Relaxed structures: P213 CoSi(110) on P-4m2 InGaSb2(100) [zincblende (110)]

1 cell of CoSi(110) on 1 of InGaSb2(100), with [001] along [010]; the film is strained by +3.2% and +1.6% in the plane and −1.4% along its normal. The learned potential PET-MAD placed the film on the substrate, for up to three pairs of terminations. DFT then relaxed up to 6 Å on each side of the interface, with the rest of the substrate held and the rest of the film rigid, and the same atoms of each slab alone.

The strained slab of P213 CoSi(110) alone (16 Co and 16 Si atoms), relaxed in r2SCAN+rVV10:
32
Lattice="4.4447 0 0 0 6.3882 0 0 0 25.6" pbc="T T F"
Si 0.654 4.681 6.966
Si 4.163 2.189 7.517
Co 2.903 4.122 7.54
Co 1.905 1.696 8.165
Co 4.193 6.385 8.311
Si 2.015 5.872 8.82
Co 0.678 3.901 9.088
Si 2.829 3.208 9.581
Si 0.597 1.598 9.944
Co 2.898 0.93 10.513
Si 4.217 5.427 10.504
Co 1.942 4.804 11.162
Co 4.18 3.23 11.415
Co 0.676 0.7 12.041
Si 1.996 2.624 12.022
Si 2.828 0.015 12.613
Si 0.603 4.827 12.999
Co 2.898 4.129 13.542
Si 4.221 2.215 13.571
Co 1.947 1.614 14.179
Co 4.167 0.027 14.427
Co 0.679 3.914 15.071
Si 2.001 5.8 15.089
Si 2.828 3.24 15.646
Si 0.603 1.62 16.012
Co 2.896 0.929 16.506
Si 4.236 5.359 16.778
Co 1.975 4.832 17.261
Co 4.14 3.145 17.42
Si 1.952 2.63 18.035
Co 0.693 0.706 18.05
Si 2.885 0.145 18.612

The interface (16 Co, 5 Ga, 5 In, 10 Sb and 16 Si atoms), relaxed in r2SCAN+rVV10:
52
Lattice="4.4447 0 0 0 6.3882 0 0 0 48" pbc="T T F"
Sb 2.215 4.46 7.406
In 4.438 5.939 8.157
Sb 0.003 1.752 9.849
Ga 2.228 3.246 9.789
In 0 0 12.066
Sb 2.222 4.681 12.066
Sb 0 1.708 14.288
Ga 2.222 3.194 14.288
In 0 0 16.511
Sb 2.222 4.681 16.511
Sb 0 1.708 18.733
Ga 2.222 3.194 18.733
In 0 0 20.956
Sb 2.222 4.681 20.956
Sb 4.431 1.715 23.196
Ga 2.211 3.197 23.156
Sb 2.211 4.703 25.347
In 4.433 0.009 25.438
Sb 4.409 1.804 27.682
Ga 2.106 3.439 27.695
Si 4.064 4.628 28.982
Co 1.822 5.027 29.504
Si 2.991 0.567 29.611
Co 0.774 1.11 30.113
Co 3.133 2.797 30.297
Si 0.926 3.321 30.886
Co 4.01 5.307 31.083
Si 1.703 5.949 31.62
Si 3.943 1.179 31.961
Co 1.781 1.831 32.499
Si 3.122 3.739 32.507
Co 0.849 4.338 33.155
Co 3.069 5.934 33.432
Si 0.881 0.144 34.039
Co 4.008 2.084 34.046
Si 1.721 2.756 34.618
Si 3.942 4.332 35.005
Co 1.792 5.03 35.548
Si 3.114 0.556 35.576
Co 0.84 1.157 36.184
Co 3.06 2.744 36.432
Si 0.894 3.359 37.094
Co 4.017 5.245 37.076
Si 1.721 5.919 37.651
Si 3.942 1.151 38.017
Co 1.79 1.842 38.512
Si 3.129 3.8 38.784
Co 0.869 4.327 39.266
Co 3.033 6.014 39.425
Si 0.846 0.141 40.041
Co 4.031 2.065 40.056
Si 1.778 2.626 40.617
